Relaxed crystal structures

Cs3MnF6 (I4/mmm), relaxed in r2SCAN+U:
{"group": "I4/mmm", "cell": {"a": 6.59, "c": 9.777}, "sites": [["Cs", "2a", 0, 0, 0], ["Cs", "4d", 0, 0.5, 0.25], ["Mn", "2b", 0, 0, 0.5], ["F", "4e", 0, 0, 0.2854], ["F", "8h", 0.2993, 0.2993, 0]]}

RbMnF5 (P4/mmm), relaxed in r2SCAN+U:
{"group": "P4/mmm", "cell": {"a": 5.586, "c": 3.752}, "sites": [["Rb", "1d", 0.5, 0.5, 0.5], ["Mn", "1a", 0, 0, 0], ["F", "1b", 0, 0, 0.5], ["F", "4j", 0.2259, 0.2259, 0]]}
